Relaxed structures from a DFT study of Mo on Ru's site at the top of the slip by [001] on (110) in RuAl (Pm-3m)

They can include metastable forms and reference structures, such as a clean host or a free molecule. Learned potentials proposed many of the starting structures, and made any amorphous part.

A guest at one site (Al60MoRu59, net moment 2.2 μB), relaxed in r2SCAN with the slip held:
120
Lattice="0 8.4377 0 -8.9495 0 0 -1.4916 0 21.4073" pbc="T T T"
Al -7.459 0 1.017
Al -4.475 0 1.014
Al -1.491 0 1.017
Ru -8.948 2.109 1.042
Ru -5.967 2.109 1.039
Ru -2.983 2.109 1.039
Al -7.459 4.219 1.017
Al -4.475 4.219 1.014
Al -1.491 4.219 1.017
Ru -8.949 6.328 1.038
Ru -5.965 6.328 1.035
Ru -2.984 6.328 1.035
Ru -8.949 0.001 3.121
Ru -5.964 0 3.118
Ru -2.984 -0.001 3.118
Al -4.475 2.109 3.15
Ru -8.949 4.218 3.121
Ru -5.964 4.219 3.118
Ru -2.984 4.219 3.118
Al -7.452 2.109 3.153
Al -1.498 2.109 3.152
Al -7.456 6.328 3.152
Al -4.475 6.328 3.153
Al -1.494 6.328 3.151
Al -7.452 0 5.223
Al -1.496 0 5.224
Ru -8.95 2.109 5.249
Al -7.452 4.219 5.223
Al -4.475 4.222 5.227
Al -1.496 4.219 5.224
Al -4.475 8.435 5.227
Ru -5.957 2.109 5.262
Ru -2.993 2.109 5.262
Ru -8.951 6.328 5.257
Ru -5.966 6.328 5.26
Ru -2.984 6.328 5.26
Ru -5.962 0.008 7.338
Ru -2.986 0.006 7.338
Al -7.468 2.109 7.336
Al -1.484 2.109 7.338
Ru -8.949 4.223 7.337
Ru -5.962 4.211 7.338
Ru -2.986 4.212 7.338
Ru -8.949 8.433 7.337
Al -4.474 2.109 7.417
Al -7.448 6.328 7.376
Al -4.476 6.328 7.373
Al -1.502 6.328 7.378
Al -4.475 0.054 9.315
Al -4.475 4.165 9.315
Al -7.443 4.301 9.299
Al -1.506 4.3 9.3
Al -7.443 8.356 9.299
Al -1.506 8.357 9.3
Ru -6.139 2.109 9.598
Ru -2.813 2.109 9.602
Ru -8.949 6.328 9.605
Ru -5.912 6.328 9.619
Ru -3.038 6.328 9.617
Mo -8.949 2.109 9.685
Ru -7.447 0.018 11.746
Ru -1.503 0.017 11.748
Ru -7.447 4.201 11.746
Ru -1.503 4.202 11.748
Ru -4.474 4.238 11.758
Ru -4.474 8.419 11.758
Al -5.957 2.109 12.047
Al -2.99 2.109 12.05
Al -8.95 6.328 12.054
Al -5.982 6.328 12.062
Al -2.969 6.328 12.062
Al -8.951 2.109 12.159
Ru -4.476 2.109 14.029
Al -8.949 4.22 13.963
Al -5.962 4.225 13.97
Al -2.987 4.225 13.971
Ru -7.464 6.328 14.034
Ru -4.476 6.328 14.023
Ru -1.486 6.328 14.033
Al -8.949 8.436 13.963
Al -5.962 8.432 13.97
Al -2.987 8.432 13.971
Ru -7.439 2.109 14.056
Ru -1.511 2.109 14.059
Ru -7.458 0 16.094
Ru -4.475 0 16.095
Ru -1.491 0.002 16.091
Al -8.949 2.109 16.147
Ru -7.458 4.219 16.094
Ru -4.475 4.219 16.095
Ru -1.491 4.217 16.091
Al -8.952 6.328 16.143
Al -5.962 6.328 16.133
Al -2.987 6.328 16.134
Al -5.958 2.109 16.152
Al -2.993 2.109 16.153
Al -8.95 0 18.203
Al -5.966 0 18.203
Ru -7.458 2.109 18.246
Ru -1.492 2.109 18.246
Al -8.95 4.219 18.203
Al -5.966 4.219 18.203
Al -2.982 4.22 18.202
Ru -7.457 6.328 18.238
Ru -4.476 6.328 18.239
Ru -1.493 6.328 18.238
Al -2.982 8.436 18.202
Ru -4.475 2.109 18.251
Ru -7.459 0 20.319
Ru -4.474 0 20.319
Ru -1.492 -0.001 20.32
Al -8.951 2.109 20.346
Al -5.968 2.109 20.347
Al -2.98 2.109 20.349
Ru -7.459 4.219 20.319
Ru -4.474 4.219 20.319
Ru -1.492 4.22 20.32
Al -8.95 6.328 20.341
Al -5.966 6.328 20.341
Al -2.983 6.328 20.341

A guest at one site (Al60MoRu59, net moment 4.3 μB), relaxed in r2SCAN with the slip held:
120
Lattice="0 8.4377 0 -8.9495 0 0 -1.4916 0 21.4073" pbc="T T T"
Al -4.474 0 0.929
Al -7.476 0 1.003
Al -1.476 0 1.003
Ru -8.949 2.112 1.045
Ru -5.967 2.11 1.031
Ru -2.981 2.11 1.03
Al -7.468 4.219 1.023
Al -4.475 4.219 1.031
Al -1.482 4.219 1.023
Ru -8.949 6.326 1.045
Ru -5.967 6.328 1.031
Ru -2.981 6.327 1.03
Ru -5.908 0 3.034
Ru -3.043 0 3.036
Ru -8.951 0 3.134
Ru -5.993 4.219 3.12
Ru -2.954 4.219 3.121
Al -7.458 2.105 3.159
Al -4.474 2.15 3.158
Al -1.491 2.104 3.158
Ru -8.95 4.219 3.171
Al -7.458 6.333 3.159
Al -4.474 6.288 3.158
Al -1.491 6.333 3.158
Al -7.258 0 5.043
Al -1.692 0 5.043
Al -4.476 0 5.221
Al -4.475 4.219 5.208
Ru -5.965 2.127 5.268
Ru -2.984 2.127 5.267
Al -7.462 4.219 5.251
Al -1.487 4.219 5.253
Ru -5.965 6.31 5.268
Ru -2.984 6.311 5.267
Ru -8.949 1.939 5.438
Ru -8.949 6.498 5.438
Mo -8.949 0 7.033
Ru -6.018 0 7.338
Ru -2.929 0 7.337
Ru -8.949 4.219 7.347
Al -4.476 2.089 7.39
Ru -5.935 4.219 7.357
Ru -3.014 4.219 7.357
Al -4.476 6.349 7.39
Al -7.367 2.19 7.462
Al -1.584 2.19 7.459
Al -7.367 6.248 7.462
Al -1.584 6.248 7.459
Al -7.468 0 9.313
Al -4.474 0 9.29
Al -1.48 0 9.312
Al -7.449 4.219 9.334
Al -4.474 4.219 9.337
Al -1.5 4.219 9.332
Ru -8.953 2.086 9.593
Ru -5.949 2.1 9.637
Ru -2.999 2.1 9.634
Ru -5.949 6.337 9.637
Ru -2.999 6.338 9.634
Ru -8.953 6.351 9.593
Ru -4.473 0 11.742
Ru -7.457 0 11.752
Ru -1.491 0 11.751
Ru -7.445 4.219 11.772
Ru -4.481 4.219 11.767
Ru -1.5 4.219 11.77
Al -8.949 2.116 12.047
Al -8.949 6.322 12.047
Al -5.964 2.106 12.073
Al -2.987 2.109 12.071
Al -5.964 6.332 12.073
Al -2.987 6.329 12.071
Al -8.948 0 13.972
Al -5.967 0 13.978
Al -2.982 0 13.975
Ru -7.461 2.109 14.026
Ru -4.475 2.108 14.035
Ru -1.489 2.109 14.025
Al -8.947 4.219 13.978
Al -5.966 4.219 13.99
Al -2.984 4.219 13.986
Ru -7.461 6.329 14.026
Ru -4.475 6.33 14.035
Ru -1.489 6.328 14.025
Ru -7.46 0 16.09
Ru -4.474 0 16.091
Ru -1.491 0 16.088
Al -8.949 2.109 16.137
Al -5.97 2.109 16.14
Al -2.981 2.11 16.138
Ru -7.46 4.219 16.098
Ru -4.474 4.219 16.098
Ru -1.489 4.219 16.094
Al -8.949 6.328 16.137
Al -5.97 6.328 16.14
Al -2.981 6.328 16.138
Al -8.955 0 18.189
Al -5.967 0 18.191
Al -2.977 0 18.188
Ru -7.46 2.11 18.242
Ru -4.474 2.11 18.241
Ru -1.491 2.111 18.238
Al -8.95 4.219 18.204
Al -5.967 4.219 18.204
Al -2.982 4.219 18.201
Ru -7.46 6.328 18.242
Ru -4.474 6.328 18.241
Ru -1.491 6.326 18.238
Ru -7.469 0 20.296
Ru -4.465 0 20.294
Ru -1.492 0 20.305
Al -8.956 2.111 20.346
Al -5.966 2.11 20.34
Al -2.976 2.11 20.345
Ru -7.457 4.219 20.321
Ru -4.475 4.219 20.321
Ru -1.492 4.219 20.317
Al -8.956 6.327 20.346
Al -5.966 6.328 20.34
Al -2.976 6.327 20.345

A guest at one site (Al60MoRu59, net moment 4.6 μB), relaxed in r2SCAN with the slip held:
120
Lattice="0 8.4377 0 -8.9495 0 0 -1.4916 0 21.4073" pbc="T T T"
Al -1.485 0 1.021
Ru -8.931 2.109 1.011
Ru -5.959 2.109 1.025
Ru -3.009 2.109 0.993
Al -7.466 4.221 1.029
Al -4.473 4.229 1.008
Al -1.485 4.219 1.021
Ru -8.945 6.328 1.046
Ru -5.974 6.328 1.023
Ru -2.979 6.328 1.028
Al -7.466 8.435 1.029
Al -4.473 8.427 1.008
Al -1.522 2.109 3.001
Ru -5.956 0.007 3.106
Ru -2.989 0.01 3.118
Al -7.444 2.109 3.135
Ru -5.956 4.212 3.106
Ru -2.989 4.209 3.118
Al -7.452 6.328 3.15
Al -4.478 6.328 3.12
Al -1.493 6.328 3.144
Ru -8.952 0.038 3.175
Al -4.464 2.109 3.167
Ru -8.952 4.18 3.175
Al -4.474 0.047 5.219
Al -4.474 4.172 5.219
Al -7.384 4.273 5.197
Al -1.57 4.401 5.195
Al -1.57 8.256 5.195
Al -7.384 8.383 5.197
Ru -6.001 2.109 5.269
Ru -2.723 2.109 5.276
Ru -8.925 6.328 5.283
Ru -5.929 6.328 5.265
Ru -3.066 6.328 5.266
Mo -9.146 2.109 5.433
Ru -8.952 0.121 7.234
Ru -8.952 4.098 7.234
Ru -2.983 0.003 7.342
Ru -5.96 4.228 7.339
Ru -2.983 4.216 7.342
Ru -5.96 8.428 7.339
Al -4.474 2.109 7.375
Al -7.465 6.328 7.382
Al -4.476 6.328 7.421
Al -1.487 6.328 7.378
Al -7.329 2.109 7.5
Al -1.626 2.109 7.653
Al -7.462 4.221 9.295
Al -4.478 4.243 9.315
Al -1.477 4.228 9.311
Al -7.462 8.436 9.295
Al -4.478 8.414 9.315
Al -1.477 8.429 9.311
Ru -8.925 2.109 9.627
Ru -5.928 2.109 9.647
Ru -8.948 6.328 9.591
Ru -5.994 6.328 9.609
Ru -2.961 6.328 9.604
Ru -3.057 2.109 9.674
Ru -7.456 0.003 11.745
Ru -7.456 4.216 11.745
Ru -4.476 0.009 11.758
Ru -4.476 4.21 11.758
Ru -1.491 4.221 11.756
Ru -1.491 8.436 11.756
Al -8.948 6.328 12.043
Al -8.952 2.109 12.064
Al -5.97 2.109 12.077
Al -2.978 2.109 12.091
Al -5.963 6.328 12.051
Al -2.99 6.328 12.052
Al -5.968 -0.001 13.98
Ru -7.462 2.109 14.031
Ru -4.477 2.109 14.039
Ru -1.487 2.109 14.035
Al -8.946 4.222 13.975
Al -5.968 4.22 13.98
Al -2.983 4.221 13.981
Ru -7.458 6.328 14.016
Ru -4.477 6.328 14.024
Ru -1.492 6.328 14.016
Al -8.946 8.434 13.975
Al -2.983 8.435 13.981
Al -8.949 2.109 16.136
Al -5.969 2.109 16.136
Al -2.981 2.109 16.136
Ru -7.459 4.22 16.094
Ru -4.475 4.22 16.096
Ru -1.49 4.221 16.093
Al -8.949 6.328 16.128
Al -5.969 6.328 16.132
Al -2.982 6.328 16.129
Ru -7.459 8.436 16.094
Ru -4.475 8.437 16.096
Ru -1.49 8.436 16.093
Al -5.968 0 18.201
Al -2.979 0 18.201
Ru -7.46 2.109 18.231
Ru -4.474 2.109 18.232
Ru -1.491 2.109 18.233
Al -8.951 4.22 18.202
Al -5.968 4.219 18.201
Al -2.979 4.219 18.201
Ru -7.459 6.328 18.238
Ru -4.474 6.328 18.236
Ru -1.493 6.328 18.231
Al -8.951 8.436 18.202
Ru -4.473 0 20.312
Al -8.944 2.109 20.328
Al -5.976 2.109 20.316
Al -2.979 2.109 20.331
Ru -7.461 4.221 20.317
Ru -4.473 4.219 20.312
Ru -1.491 4.22 20.319
Al -8.957 6.328 20.339
Al -5.964 6.328 20.339
Al -2.977 6.328 20.344
Ru -7.461 8.435 20.317
Ru -1.491 8.436 20.319

A guest at one site (Al60MoRu59, net moment 4.8 μB), relaxed in r2SCAN with the slip held:
120
Lattice="0 8.4377 0 -8.9495 0 0 -1.4916 0 21.4073" pbc="T T T"
Al -7.294 0 0.835
Al -1.655 0 0.847
Al -4.476 0 1.023
Ru -5.962 2.12 1.039
Ru -2.987 2.121 1.04
Al -7.467 4.219 1.037
Al -4.475 4.219 0.975
Al -1.483 4.219 1.037
Ru -5.962 6.317 1.039
Ru -2.987 6.317 1.04
Ru -8.949 1.948 1.182
Ru -8.949 6.49 1.182
Mo -8.933 0 2.918
Ru -6.092 0 3.118
Ru -2.875 0 3.119
Ru -8.951 4.219 3.123
Ru -5.899 4.219 3.124
Ru -3.047 4.219 3.125
Al -4.475 2.054 3.17
Al -7.369 2.223 3.203
Al -1.58 2.213 3.203
Al -7.369 6.214 3.203
Al -1.58 6.225 3.203
Al -4.475 6.384 3.17
Al -4.476 0 5.208
Ru -8.949 2.075 5.226
Al -7.449 4.219 5.234
Al -1.5 4.219 5.232
Ru -8.949 6.363 5.226
Al -7.436 0 5.294
Al -1.511 0 5.283
Ru -5.955 2.105 5.291
Ru -2.996 2.105 5.292
Al -4.475 4.219 5.265
Ru -5.955 6.333 5.291
Ru -2.996 6.333 5.292
Ru -8.949 4.219 7.33
Ru -8.95 0 7.356
Ru -5.955 0 7.359
Ru -2.993 0 7.356
Al -7.465 2.109 7.383
Al -4.476 2.115 7.41
Al -1.486 2.108 7.382
Ru -5.97 4.219 7.355
Ru -2.978 4.219 7.353
Al -7.465 6.329 7.383
Al -4.476 6.323 7.41
Al -1.486 6.329 7.382
Al -7.456 0 9.314
Al -4.474 0 9.326
Al -1.493 0 9.312
Al -7.465 4.219 9.307
Al -4.474 4.219 9.316
Al -1.485 4.219 9.306
Ru -8.95 2.112 9.613
Ru -5.972 2.111 9.625
Ru -2.978 2.111 9.623
Ru -8.95 6.326 9.613
Ru -5.972 6.326 9.625
Ru -2.978 6.327 9.623
Ru -1.492 0 11.75
Ru -7.455 4.219 11.749
Ru -1.49 4.219 11.746
Ru -7.458 0 11.751
Ru -4.475 0 11.759
Ru -4.477 4.219 11.755
Al -8.949 2.11 12.056
Al -5.966 2.109 12.063
Al -2.984 2.111 12.06
Al -8.949 6.328 12.056
Al -5.966 6.328 12.063
Al -2.984 6.327 12.06
Al -8.954 0 13.962
Al -5.968 0 13.967
Al -2.976 0 13.963
Ru -7.46 2.111 14.027
Ru -4.474 2.111 14.028
Ru -1.491 2.112 14.022
Al -8.949 4.219 13.97
Al -5.966 4.219 13.976
Al -2.982 4.219 13.971
Ru -7.46 6.327 14.027
Ru -4.474 6.327 14.028
Ru -1.491 6.326 14.022
Ru -7.466 0 16.072
Ru -4.467 0 16.07
Ru -1.491 0 16.078
Al -8.956 2.11 16.137
Al -5.966 2.111 16.134
Al -2.977 2.11 16.137
Ru -7.458 4.219 16.093
Ru -4.473 4.219 16.094
Ru -1.492 4.219 16.087
Al -8.956 6.327 16.137
Al -5.966 6.327 16.134
Al -2.977 6.328 16.137
Al -5.964 0 18.123
Al -8.965 0 18.184
Al -2.97 0 18.183
Ru -7.461 2.11 18.235
Ru -4.472 2.111 18.235
Ru -1.492 2.112 18.243
Al -8.963 4.219 18.206
Al -5.966 4.219 18.209
Al -2.969 4.219 18.207
Ru -7.461 6.328 18.235
Ru -4.472 6.326 18.235
Ru -1.492 6.326 18.243
Ru -7.406 0 20.238
Ru -4.526 0 20.242
Ru -1.494 0 20.317
Al -8.955 2.108 20.349
Al -5.965 2.143 20.343
Ru -7.483 4.219 20.311
Ru -4.451 4.219 20.312
Al -8.955 6.33 20.349
Al -5.965 6.295 20.343
Al -2.978 2.108 20.351
Ru -1.492 4.219 20.367
Al -2.978 6.33 20.351

A guest at one site (Al60MoRu59, net moment 4.7 μB), relaxed in r2SCAN with the slip held:
120
Lattice="0 8.4377 0 -8.9495 0 0 -1.4916 0 21.4073" pbc="T T T"
Al -4.475 0.051 1.008
Ru -6.068 2.109 1.042
Ru -2.873 2.109 1.043
Al -4.475 4.167 1.008
Al -7.37 4.322 0.974
Al -1.58 4.327 0.974
Ru -8.949 6.328 1.045
Ru -5.906 6.328 1.034
Ru -3.046 6.328 1.035
Al -7.37 8.334 0.974
Al -1.58 8.329 0.974
Mo -8.956 2.109 1.254
Ru -8.95 0.163 2.984
Ru -8.95 4.056 2.984
Ru -5.963 4.232 3.124
Ru -2.986 4.233 3.124
Al -7.467 6.328 3.14
Al -1.483 6.328 3.14
Ru -5.963 8.424 3.124
Ru -2.986 8.424 3.124
Al -4.474 2.109 3.152
Al -4.475 6.328 3.198
Al -7.289 2.109 3.33
Al -1.661 2.109 3.336
Al -7.457 0.004 5.225
Al -1.492 0.004 5.225
Al -7.457 4.215 5.225
Al -1.492 4.215 5.225
Al -4.475 4.255 5.23
Ru -8.949 6.328 5.227
Al -4.475 8.402 5.23
Ru -8.948 2.109 5.269
Ru -5.911 2.109 5.343
Ru -3.039 2.109 5.346
Ru -5.991 6.328 5.276
Ru -2.96 6.328 5.276
Ru -2.982 0 7.347
Ru -8.949 4.224 7.335
Ru -5.966 4.22 7.347
Ru -2.982 4.219 7.347
Ru -8.949 8.433 7.335
Ru -5.966 8.437 7.347
Al -7.468 2.109 7.397
Al -1.481 2.109 7.398
Al -7.465 6.328 7.383
Al -4.475 6.328 7.382
Al -1.486 6.328 7.382
Al -4.477 2.109 7.472
Al -7.462 4.222 9.305
Al -4.475 4.222 9.314
Al -1.487 4.221 9.305
Al -7.462 8.435 9.305
Al -4.475 8.435 9.314
Al -1.487 8.436 9.305
Ru -8.948 2.109 9.616
Ru -5.98 2.109 9.631
Ru -2.97 2.109 9.632
Ru -8.951 6.328 9.611
Ru -5.968 6.328 9.615
Ru -2.982 6.328 9.613
Ru -7.458 0.002 11.747
Ru -1.491 0.001 11.746
Ru -7.458 4.217 11.747
Ru -1.491 4.218 11.746
Ru -4.475 0.001 11.754
Ru -4.475 4.218 11.754
Al -8.951 2.109 12.056
Al -5.965 2.109 12.064
Al -2.983 2.109 12.064
Al -8.948 6.328 12.052
Al -5.967 6.328 12.055
Al -2.984 6.328 12.053
Al -8.951 0 13.968
Al -5.967 0 13.971
Al -2.98 0 13.969
Ru -7.461 2.109 14.024
Ru -4.474 2.109 14.026
Ru -1.491 2.109 14.024
Al -8.951 4.219 13.968
Al -5.967 4.219 13.971
Al -2.98 4.219 13.969
Ru -7.459 6.328 14.021
Ru -4.475 6.328 14.022
Ru -1.492 6.328 14.017
Ru -7.461 -0.001 16.085
Al -8.951 2.109 16.132
Al -5.967 2.109 16.12
Al -2.981 2.109 16.132
Ru -7.461 4.22 16.085
Ru -4.472 4.22 16.085
Ru -1.491 4.221 16.086
Al -8.957 6.328 16.131
Al -5.967 6.328 16.13
Al -2.976 6.328 16.131
Ru -4.472 8.437 16.085
Ru -1.491 8.436 16.086
Al -8.96 0.001 18.202
Al -2.972 0.001 18.203
Ru -7.445 2.109 18.225
Ru -4.488 2.109 18.223
Ru -1.491 2.109 18.224
Al -8.96 4.218 18.202
Al -5.966 4.228 18.182
Al -2.972 4.218 18.203
Ru -7.467 6.328 18.224
Ru -4.467 6.328 18.223
Ru -1.492 6.328 18.242
Al -5.966 8.428 18.182
Ru -7.448 0.004 20.294
Ru -4.486 0.004 20.295
Al -8.936 2.109 20.291
Al -2.997 2.109 20.286
Ru -7.448 4.215 20.294
Ru -4.486 4.214 20.295
Al -8.948 6.328 20.338
Al -5.966 6.328 20.304
Al -2.985 6.328 20.337
Ru -1.492 0.033 20.362
Al -5.965 2.109 20.367
Ru -1.492 4.185 20.362
